Relaxed structures: Fm-3m NaCl(100) on C2/c Ba2ZnO3(001)

4 cells of NaCl(100) on 2 of Ba2ZnO3(001), with [001] along [100]; the film is strained by +4.5% and +2.0% in the plane and −1.1% along its normal. The learned potential PET-MAD placed the film on the substrate, for up to three pairs of terminations. DFT then relaxed up to 6 Å on each side of the interface, with the rest of the substrate held and the rest of the film rigid, and the same atoms of each slab alone.

The interface (24 Ba, 28 Cl, 28 Na, 36 O and 12 Zn atoms), relaxed in r2SCAN+rVV10:
128
Lattice="5.8028 0 0 0 11.3282 0 0 0 50.4" pbc="T T F"
O 0.705 4.355 7.083
O 3.606 10.02 7.083
Ba 3.178 4.28 7.398
Ba 0.277 9.944 7.398
O 2.915 1.947 8.247
O 0.014 7.611 8.247
Zn 3.253 0.021 8.416
Zn 0.351 5.685 8.416
Ba 0.329 2.322 8.458
Ba 3.23 7.986 8.458
O 2.006 5.615 9.542
O 4.907 11.279 9.542
O 4.865 4.572 9.576
O 1.963 10.236 9.576
Zn 3.605 5.649 10.661
Zn 0.703 11.313 10.661
Ba 3.586 2.306 10.846
Ba 0.684 7.97 10.846
O 0.956 1.919 11.058
O 3.857 7.583 11.058
Ba 0.692 4.479 11.768
Ba 3.593 10.143 11.768
O 3.439 4.546 12.303
O 0.537 10.21 12.303
O 3.748 1.118 13.164
O 0.846 6.782 13.164
Ba 0.7 1.177 13.677
Ba 3.602 6.841 13.677
O 0.402 3.725 14.4
O 3.303 9.389 14.4
Ba 3.605 3.339 14.648
Ba 0.704 9.003 14.648
Zn 0.693 5.641 14.78
Zn 3.594 11.305 14.78
O 2.332 1.077 15.867
O 2.332 5.631 15.867
O 5.234 6.741 15.867
O 5.234 11.295 15.867
Zn 3.972 5.641 16.954
Zn 1.07 11.305 16.954
Ba 1.06 3.339 17.087
Ba 3.961 9.003 17.087
O 4.263 3.725 17.334
O 1.361 9.389 17.334
Ba 3.964 1.177 18.057
Ba 1.063 6.841 18.057
O 0.917 1.118 18.57
O 3.818 6.782 18.57
O 1.226 4.546 19.431
O 4.127 10.21 19.431
Ba 3.948 4.474 19.946
Ba 1.085 10.157 19.961
O 3.719 1.919 20.692
O 0.786 7.609 20.666
Ba 1.04 2.305 20.893
Ba 3.998 7.97 20.904
Zn 1.041 5.684 21.045
Zn 3.976 11.323 21.075
O 5.574 4.563 22.096
O 2.664 5.732 22.136
O 2.704 10.229 22.154
O 5.588 11.257 22.201
Zn 4.303 5.66 23.222
Zn 1.463 0.063 23.306
Ba 1.451 8.041 23.317
O 1.715 1.99 23.42
Ba 4.283 2.3 23.359
O 4.726 7.546 23.581
Ba 1.397 4.366 24.235
Ba 4.396 10.001 24.299
O 4.095 4.468 24.739
O 1.247 10.223 24.834
Na 4.692 6.531 25.895
Cl 1.937 6.7 26.236
Na 0.807 0.684 26.399
Cl 3.662 0.929 26.379
Na 3.695 3.582 26.843
Na 1.907 9.255 26.88
Cl 0.658 3.28 26.965
Cl 4.924 8.912 27.075
Cl 0.144 0.561 29.443
Na 3.078 0.646 29.502
Cl 3.098 3.476 29.535
Cl 5.674 6.225 29.541
Na 2.732 6.327 29.535
Na 0.175 3.43 29.602
Na 5.565 9.037 29.643
Cl 2.608 9.145 29.573
Cl 2.883 0.605 32.303
Na 5.784 0.605 32.303
Na 2.883 3.437 32.303
Cl 5.784 3.437 32.303
Cl 2.883 6.269 32.303
Na 5.784 6.269 32.303
Na 2.883 9.101 32.303
Cl 5.784 9.101 32.303
Na 2.883 0.605 35.047
Cl 5.784 0.605 35.047
Cl 2.883 3.437 35.047
Na 5.784 3.437 35.047
Na 2.883 6.269 35.047
Cl 5.784 6.269 35.047
Cl 2.883 9.101 35.047
Na 5.784 9.101 35.047
Cl 2.883 0.605 37.792
Na 5.784 0.605 37.792
Na 2.883 3.437 37.792
Cl 5.784 3.437 37.792
Cl 2.883 6.269 37.792
Na 5.784 6.269 37.792
Na 2.883 9.101 37.792
Cl 5.784 9.101 37.792
Cl 5.784 0.605 40.528
Cl 2.883 3.437 40.528
Cl 5.784 6.269 40.528
Cl 2.883 9.101 40.528
Na 2.898 0.612 40.558
Na 5.799 3.444 40.558
Na 2.898 6.277 40.558
Na 5.799 9.109 40.558
Na 5.79 0.607 43.235
Na 2.889 3.439 43.235
Na 5.79 6.271 43.235
Na 2.889 9.103 43.235
Cl 2.887 0.605 43.335
Cl 5.789 3.437 43.335
Cl 2.887 6.269 43.335
Cl 5.789 9.101 43.335

The strained slab of Fm-3m NaCl(100) alone (28 Cl and 28 Na atoms), relaxed in r2SCAN+rVV10:
56
Lattice="5.8028 0 0 0 11.3282 0 0 0 30.24" pbc="T T F"
Cl 2.873 0.597 6.836
Cl 5.774 3.426 6.839
Cl 2.871 6.265 6.837
Cl 5.775 9.091 6.832
Na 5.78 0.585 6.936
Na 2.873 3.434 6.938
Na 5.776 6.261 6.935
Na 2.883 9.099 6.934
Na 2.871 0.599 9.603
Cl 5.769 0.597 9.64
Cl 2.87 3.432 9.639
Na 5.775 3.429 9.6
Na 2.873 6.266 9.607
Cl 5.771 6.263 9.638
Cl 2.872 9.095 9.638
Na 5.771 9.095 9.603
Cl 2.868 0.598 12.376
Na 5.769 0.598 12.376
Na 2.868 3.43 12.376
Cl 5.769 3.43 12.376
Cl 2.868 6.262 12.376
Na 5.769 6.262 12.376
Na 2.868 9.095 12.376
Cl 5.769 9.095 12.376
Na 2.868 0.598 15.121
Cl 5.769 0.598 15.121
Cl 2.868 3.43 15.121
Na 5.769 3.43 15.121
Na 2.868 6.262 15.121
Cl 5.769 6.262 15.121
Cl 2.868 9.095 15.121
Na 5.769 9.095 15.121
Cl 2.868 0.598 17.865
Na 5.769 0.598 17.865
Na 2.868 3.43 17.865
Cl 5.769 3.43 17.865
Cl 2.868 6.262 17.865
Na 5.769 6.262 17.865
Na 2.868 9.095 17.865
Cl 5.769 9.095 17.865
Na 2.882 0.606 20.632
Cl 5.769 0.598 20.601
Cl 2.867 3.43 20.601
Na 5.784 3.438 20.632
Na 2.882 6.27 20.632
Cl 5.769 6.262 20.601
Cl 2.867 9.094 20.601
Na 5.784 9.102 20.632
Na 5.775 0.6 23.308
Na 2.873 3.432 23.308
Na 5.775 6.264 23.308
Na 2.873 9.096 23.308
Cl 2.872 0.598 23.408
Cl 5.774 3.43 23.408
Cl 2.872 6.262 23.408
Cl 5.774 9.094 23.408
